Relaxed structures: P63/mmc Ti3SiC2(0001) on P-3m1 La2O3(0001)

7 cells of Ti3SiC2(0001) on 4 of La2O3(0001), with [1-540] along [11-20]; the film is strained by −3.3% and −3.3% in the plane and +2.1% along its normal. The learned potential PET-MAD placed the film on the substrate, for up to three pairs of terminations. DFT then relaxed up to 6 Å on each side of the interface, with the rest of the substrate held and the rest of the film rigid, and the same atoms of each slab alone.

The strained slab of P63/mmc Ti3SiC2(0001) alone (28 C, 14 Si and 42 Ti atoms), relaxed in r2SCAN+rVV10:
84
Lattice="7.8482 0 0 -3.9241 6.7967 0 0 0 30.24" pbc="T T F"
Ti 3.083 0.149 7.147
Ti 5.886 1.12 7.147
Ti 0.841 2.091 7.147
Ti 3.644 3.062 7.147
Ti -1.401 4.033 7.147
Ti 1.401 5.004 7.147
Ti 4.204 5.974 7.147
C -0.28 0.796 8.233
C 2.523 1.767 8.233
C 5.326 2.738 8.233
C 0.281 3.709 8.233
C 3.084 4.68 8.233
C -1.961 5.651 8.233
C 0.842 6.622 8.233
Ti 1.402 0.472 9.566
Ti 4.205 1.444 9.566
Ti -0.84 2.414 9.566
Ti 1.963 3.385 9.566
Ti 4.766 4.356 9.566
Ti -0.279 5.327 9.566
Ti 2.524 6.298 9.566
C 3.084 0.149 10.849
C 5.887 1.12 10.849
C 0.842 2.091 10.849
C 3.645 3.062 10.849
C -1.4 4.033 10.849
C 1.403 5.004 10.849
C 4.206 5.975 10.849
Ti -0.279 0.796 11.983
Ti 2.524 1.767 11.983
Ti 5.327 2.738 11.983
Ti 0.282 3.709 11.983
Ti 3.085 4.68 11.983
Ti -1.96 5.651 11.983
Ti 0.842 6.622 11.983
Si 1.405 0.473 14.045
Si 4.208 1.444 14.045
Si -0.837 2.415 14.045
Si 1.966 3.386 14.045
Si 4.769 4.357 14.045
Si -0.276 5.328 14.045
Si 2.526 6.299 14.045
Ti -0.277 0.796 16.106
Ti 2.526 1.767 16.106
Ti 5.329 2.738 16.106
Ti 0.283 3.709 16.106
Ti 3.086 4.68 16.106
Ti -1.959 5.651 16.106
Ti 0.844 6.622 16.106
C 3.086 0.148 17.249
C 5.888 1.119 17.249
C 0.843 2.091 17.249
C 3.646 3.061 17.249
C -1.399 4.032 17.249
C 1.404 5.003 17.249
C 4.207 5.974 17.249
Ti 1.402 0.473 18.553
Ti 4.205 1.444 18.553
Ti -0.84 2.415 18.553
Ti 1.963 3.386 18.553
Ti 4.766 4.357 18.553
Ti -0.279 5.328 18.553
Ti 2.524 6.299 18.553
C -0.279 0.795 19.853
C 2.524 1.766 19.853
C 5.327 2.737 19.853
C 0.281 3.708 19.853
C 3.084 4.679 19.853
C -1.961 5.65 19.853
C 0.842 6.621 19.853
Ti 3.084 0.148 21.004
Ti 5.887 1.119 21.004
Ti 0.842 2.091 21.004
Ti 3.645 3.061 21.004
Ti -1.4 4.032 21.004
Ti 1.403 5.003 21.004
Ti 4.206 5.974 21.004
Si 1.403 0.48 23.132
Si 4.206 1.45 23.132
Si -0.839 2.421 23.132
Si 1.964 3.392 23.132
Si 4.766 4.363 23.132
Si -0.279 5.334 23.132
Si 2.524 6.305 23.132

The interface (28 C, 24 La, 36 O, 14 Si and 42 Ti atoms), relaxed in r2SCAN+rVV10:
144
Lattice="7.8482 0 0 -3.9241 6.7967 0 0 0 48" pbc="T T F"
O -0.001 2.262 6.672
O 3.923 2.262 6.672
O -1.963 5.66 6.672
O 1.961 5.66 6.672
La 1.959 1.127 7.3
La 5.883 1.127 7.3
La -0.003 4.525 7.3
La 3.921 4.525 7.3
O 0.003 0.007 8.835
O 3.927 0.007 8.835
O -1.959 3.405 8.835
O 1.965 3.405 8.835
La -0.003 2.263 10.329
La 3.921 2.263 10.329
La -1.965 5.662 10.329
La 1.959 5.662 10.329
O 1.964 1.134 11.002
O 5.888 1.134 11.002
O 0.002 4.532 11.002
O 3.926 4.532 11.002
O 0 2.266 12.768
O 3.924 2.266 12.768
O -1.962 5.664 12.768
O 1.962 5.664 12.768
La 1.962 1.133 13.426
La 5.886 1.133 13.426
La 0 4.531 13.426
La 3.924 4.531 13.426
O 0 0 14.917
O 3.924 0 14.917
O -1.962 3.398 14.917
O 1.962 3.398 14.917
La 0 2.266 16.407
La 3.924 2.266 16.407
La -1.962 5.664 16.407
La 1.962 5.664 16.407
O 1.962 1.133 17.066
O 5.886 1.133 17.066
O 0 4.531 17.066
O 3.924 4.531 17.066
O -1.97 5.706 18.785
O 1.965 5.7 18.784
O -0.001 2.225 19.021
O 3.925 2.217 19.05
La -0.008 4.581 19.52
La 3.924 4.568 19.515
La 1.955 1.075 19.565
La 5.894 1.064 19.582
O 3.893 6.382 21.06
O 0.007 6.452 21.071
O -1.905 3.883 21.17
O 1.931 3.898 21.185
O 5.904 1.323 22.128
O 1.914 1.37 22.075
La 3.914 2.398 22.521
La -0.013 2.515 22.543
La 1.959 5.82 22.476
La -1.992 5.874 22.482
O 4.103 4.5 23.667
O -0.203 4.763 23.708
Si -0.017 4.818 25.345
Si 3.94 4.815 25.284
Si 0.845 0.518 25.398
Si 3.425 0.901 25.357
Si 6.577 1.89 25.399
Si 1.833 2.963 25.406
Si 2.021 6.277 25.537
Ti 4.839 2.462 27.42
Ti -2.414 5.419 27.417
Ti -0.157 3.393 27.454
Ti 2.601 4.428 27.497
Ti 0.379 6.351 27.519
Ti 7.109 0.531 27.572
Ti 2.052 1.492 27.551
C -1.873 3.763 28.533
C 5.402 0.869 28.627
C 3.194 2.801 28.617
C 0.933 4.723 28.627
C 3.761 5.695 28.621
C -1.309 6.662 28.631
C 0.38 1.828 28.665
Ti 0.94 0.196 29.937
Ti 3.741 1.179 29.925
Ti 6.535 2.158 29.916
Ti 1.499 3.122 29.929
Ti 4.311 4.086 29.899
Ti -0.751 5.05 29.907
Ti 2.057 6.028 29.934
C 7.104 0.528 31.21
C 2.059 1.499 31.21
C 4.862 2.47 31.21
C -0.184 3.441 31.21
C 2.619 4.412 31.21
C -2.426 5.383 31.21
C 0.377 6.354 31.21
Ti 5.422 0.851 32.352
Ti 0.377 1.822 32.352
Ti 3.18 2.793 32.352
Ti -1.865 3.764 32.352
Ti 0.937 4.735 32.352
Ti 3.74 5.706 32.352
Ti -1.305 6.677 32.352
Si 0.939 0.206 34.413
Si 3.742 1.177 34.413
Si 6.545 2.148 34.413
Si 1.499 3.119 34.413
Si 4.302 4.09 34.413
Si -0.743 5.061 34.413
Si 2.06 6.032 34.413
Ti 5.423 0.853 36.475
Ti 0.377 1.824 36.475
Ti 3.18 2.795 36.475
Ti -1.865 3.766 36.475
Ti 0.938 4.737 36.475
Ti 3.741 5.707 36.475
Ti -1.305 6.679 36.475
C 7.104 0.528 37.611
C 2.059 1.499 37.611
C 4.862 2.47 37.611
C -0.184 3.441 37.611
C 2.619 4.412 37.611
C -2.426 5.383 37.611
C 0.377 6.354 37.611
Ti 0.936 0.205 38.907
Ti 3.738 1.176 38.907
Ti 6.541 2.147 38.907
Ti 1.496 3.118 38.907
Ti 4.299 4.089 38.907
Ti -0.746 5.06 38.907
Ti 2.057 6.031 38.907
C 5.42 0.851 40.241
C 0.375 1.822 40.241
C 3.178 2.793 40.241
C -1.867 3.764 40.241
C 0.936 4.735 40.241
C 3.739 5.706 40.241
C -1.307 6.677 40.241
Ti 7.1 0.528 41.351
Ti 2.055 1.499 41.351
Ti 4.858 2.47 41.351
Ti -0.188 3.441 41.351
Ti 2.615 4.412 41.351
Ti -2.43 5.382 41.351
Ti 0.373 6.353 41.351

The strained slab of P63/mmc Ti3SiC2(0001) alone (28 C, 14 Si and 42 Ti atoms), relaxed in r2SCAN+rVV10:
84
Lattice="7.8482 0 0 -3.9241 6.7967 0 0 0 30.24" pbc="T T F"
Si 4.953 4.226 7.014
Si 3.768 0.704 7.061
Si -0.458 1.965 7.219
Si 1.147 3.756 7.158
Si -3.611 6.497 7.191
Si -0.764 5.177 7.288
Si 1.862 6.269 7.262
Ti 2.018 1.52 9.208
Ti 4.87 2.465 9.205
Ti 2.624 4.479 9.268
Ti 7.092 0.545 9.418
Ti -0.195 3.468 9.394
Ti -2.425 5.406 9.386
Ti 0.365 6.347 9.407
C 3.177 2.805 10.337
C 5.402 0.892 10.468
C 0.39 1.842 10.48
C -1.894 3.765 10.455
C 0.954 4.744 10.491
C 3.728 5.714 10.491
C -1.328 6.727 10.456
Ti 3.724 1.209 11.732
Ti 1.509 3.131 11.742
Ti 4.285 4.091 11.741
Ti 0.936 0.232 11.771
Ti 6.528 2.168 11.77
Ti -0.755 5.077 11.782
Ti 2.051 6.044 11.78
C 7.096 0.547 13.049
C 2.051 1.518 13.049
C 4.854 2.489 13.049
C -0.192 3.46 13.049
C 2.611 4.431 13.049
C -2.434 5.402 13.049
C 0.369 6.373 13.049
Ti 5.414 0.871 14.191
Ti 0.369 1.841 14.191
Ti 3.172 2.812 14.191
Ti -1.873 3.783 14.191
Ti 0.93 4.754 14.191
Ti 3.733 5.725 14.191
Ti -1.313 6.696 14.191
Si 0.931 0.225 16.252
Si 3.734 1.196 16.252
Si 6.537 2.167 16.252
Si 1.492 3.138 16.252
Si 4.295 4.109 16.252
Si -0.751 5.08 16.252
Si 2.052 6.051 16.252
Ti 5.415 0.872 18.314
Ti 0.369 1.843 18.314
Ti 3.172 2.814 18.314
Ti -1.873 3.785 18.314
Ti 0.93 4.756 18.314
Ti 3.733 5.727 18.314
Ti -1.312 6.698 18.314
C 7.096 0.547 19.45
C 2.051 1.518 19.45
C 4.854 2.489 19.45
C -0.191 3.46 19.45
C 2.612 4.431 19.45
C -2.434 5.402 19.45
C 0.369 6.373 19.45
Ti 0.928 0.224 20.746
Ti 3.731 1.195 20.746
Ti 6.534 2.166 20.746
Ti 1.488 3.137 20.746
Ti 4.291 4.108 20.746
Ti -0.754 5.079 20.746
Ti 2.049 6.05 20.746
C 5.413 0.87 22.08
C 0.367 1.841 22.08
C 3.17 2.812 22.08
C -1.875 3.783 22.08
C 0.928 4.754 22.08
C 3.731 5.725 22.08
C -1.314 6.696 22.08
Ti 7.092 0.547 23.19
Ti 2.047 1.518 23.19
Ti 4.85 2.489 23.19
Ti -0.195 3.46 23.19
Ti 2.608 4.431 23.19
Ti -2.438 5.402 23.19
Ti 0.365 6.372 23.19
